Relaxed structures: Immm CsS(011) on P63mc ZnO(11-20)

2 cells of CsS(011) on 2 of ZnO(11-20), with [100] along [0001]; the film is strained by +1.4% and −2.8% in the plane and +0.9% along its normal. The learned potential PET-MAD placed the film on the substrate, for up to three pairs of terminations. DFT then relaxed up to 6 Å on each side of the interface, with the rest of the substrate held and the rest of the film rigid, and the same atoms of each slab alone.

The interface (16 Cs, 56 O, 16 S and 56 Zn atoms), relaxed in r2SCAN+rVV10:
144
Lattice="5.2019 0 0 0 11.1961 0 0 0 56" pbc="T T F"
O 3.242 0.98 6.7
O 0.642 4.628 6.702
O 3.242 6.578 6.7
O 0.642 10.227 6.702
Zn 5.065 0.711 6.945
Zn 2.465 4.895 6.948
Zn 5.065 6.309 6.945
Zn 2.465 10.493 6.948
O 0.631 1.843 8.321
Zn 2.601 1.911 8.27
Zn 0 3.692 8.269
O 3.232 3.761 8.32
O 0.631 7.442 8.321
Zn 2.601 7.509 8.27
Zn 0 9.29 8.269
O 3.232 9.359 8.32
O 3.218 0.95 9.918
O 0.618 4.651 9.919
O 3.218 6.548 9.918
O 0.618 10.249 9.919
Zn 5.193 0.916 9.951
Zn 2.592 4.683 9.953
Zn 5.193 6.514 9.951
Zn 2.592 10.281 9.953
O 0.627 1.866 11.54
Zn 2.603 1.866 11.54
Zn 0.002 3.732 11.54
O 3.228 3.732 11.54
O 0.627 7.464 11.54
Zn 2.603 7.464 11.54
Zn 0.002 9.33 11.54
O 3.228 9.33 11.54
Zn 0.002 0.933 13.156
O 3.228 0.933 13.156
O 0.627 4.665 13.156
Zn 2.603 4.665 13.156
Zn 0.002 6.531 13.156
O 3.228 6.531 13.156
O 0.627 10.263 13.156
Zn 2.603 10.263 13.156
O 0.627 1.866 14.773
Zn 2.603 1.866 14.773
Zn 0.002 3.732 14.773
O 3.228 3.732 14.773
O 0.627 7.464 14.773
Zn 2.603 7.464 14.773
Zn 0.002 9.33 14.773
O 3.228 9.33 14.773
Zn 0.002 0.933 16.388
O 3.228 0.933 16.388
O 0.627 4.665 16.388
Zn 2.603 4.665 16.388
Zn 0.002 6.531 16.388
O 3.228 6.531 16.388
O 0.627 10.263 16.388
Zn 2.603 10.263 16.388
O 0.627 1.866 18.005
Zn 2.603 1.866 18.005
Zn 0.002 3.732 18.005
O 3.228 3.732 18.005
O 0.627 7.464 18.005
Zn 2.603 7.464 18.005
Zn 0.002 9.33 18.005
O 3.228 9.33 18.005
Zn 0.002 0.933 19.621
O 3.228 0.933 19.621
O 0.627 4.665 19.621
Zn 2.603 4.665 19.621
Zn 0.002 6.531 19.621
O 3.228 6.531 19.621
O 0.627 10.263 19.621
Zn 2.603 10.263 19.621
O 0.627 1.866 21.237
Zn 2.603 1.866 21.237
Zn 0.002 3.732 21.237
O 3.228 3.732 21.237
O 0.627 7.464 21.237
Zn 2.603 7.464 21.237
Zn 0.002 9.33 21.237
O 3.228 9.33 21.237
O 3.233 0.922 22.826
Zn 2.582 4.665 22.836
O 3.239 6.516 22.816
Zn 2.596 10.259 22.847
Zn 0.006 0.919 22.853
O 0.608 4.643 22.88
Zn 0.01 6.518 22.854
O 0.623 10.248 22.869
Zn 2.578 1.895 24.38
O 3.199 3.752 24.448
Zn 2.611 7.491 24.379
O 3.25 9.345 24.45
O 0.607 1.855 24.471
Zn 5.174 3.727 24.528
O 0.643 7.444 24.46
Zn 0.026 9.319 24.526
O 3.201 1.003 26.035
Zn 2.549 4.746 26.04
O 3.266 6.557 26.001
Zn 5.169 0.888 26.1
Zn 0.029 6.496 26.117
O 0.674 10.245 26.14
Zn 2.636 10.341 26.062
O 0.573 4.602 26.192
Zn 2.281 2.208 27.246
Zn 2.545 7.854 27.236
O 3.143 3.804 27.611
O 0.77 7.419 27.628
O 3.428 9.433 27.587
O 0.524 1.815 27.701
Zn 5.038 3.645 27.834
Zn 0.123 9.248 27.829
Cs 3.58 0.385 29.557
Cs 2.422 5.746 29.654
S 0.959 9.186 30.083
S 5.173 3.511 30.253
S 0.926 10.646 31.621
S 5.054 5 31.753
Cs 3.654 8.339 32.207
Cs 2.397 2.663 32.366
Cs 4.12 4.853 35.135
Cs 1.519 10.451 35.135
S 1.521 2.604 35.761
S 4.122 8.203 35.761
S 1.521 4.082 37.268
S 4.122 9.68 37.268
Cs 4.123 1.831 37.894
Cs 1.522 7.429 37.894
Cs 1.519 3.789 40.839
Cs 4.12 9.387 40.839
S 4.122 1.541 41.465
S 1.521 7.139 41.465
S 4.122 3.018 42.972
S 1.521 8.617 42.972
Cs 1.522 0.767 43.598
Cs 4.123 6.365 43.598
Cs 4.111 2.744 46.547
Cs 1.51 8.342 46.547
S 1.507 0.529 47.117
S 4.108 6.127 47.117
S 1.509 1.905 48.722
S 4.11 7.503 48.722
Cs 1.513 5.324 49.289
Cs 4.114 10.922 49.289

The strained slab of Immm CsS(011) alone (16 Cs and 16 S atoms), relaxed in r2SCAN+rVV10:
32
Lattice="5.2019 0 0 0 11.1961 0 0 0 33.6" pbc="T T F"
Cs 4.102 0.243 6.897
Cs 1.49 5.841 6.897
S 4.091 3.648 7.445
S 1.501 9.246 7.444
S 4.091 5.044 9.03
S 1.501 10.642 9.029
Cs 1.491 2.824 9.631
Cs 4.103 8.422 9.63
Cs 4.092 4.798 12.565
Cs 1.491 10.396 12.565
S 1.492 2.549 13.191
S 4.093 8.148 13.191
S 1.493 4.027 14.697
S 4.094 9.625 14.697
Cs 4.095 1.776 15.323
Cs 1.494 7.374 15.323
Cs 1.491 3.735 18.269
Cs 4.092 9.333 18.269
S 4.093 1.486 18.895
S 1.492 7.084 18.895
S 4.094 2.964 20.401
S 1.493 8.562 20.401
Cs 1.494 0.712 21.027
Cs 4.095 6.31 21.027
Cs 4.082 2.689 23.977
Cs 1.482 8.287 23.977
S 1.478 0.474 24.547
S 4.079 6.072 24.547
S 1.481 1.85 26.152
S 4.082 7.448 26.152
Cs 1.484 5.269 26.719
Cs 4.085 10.867 26.719
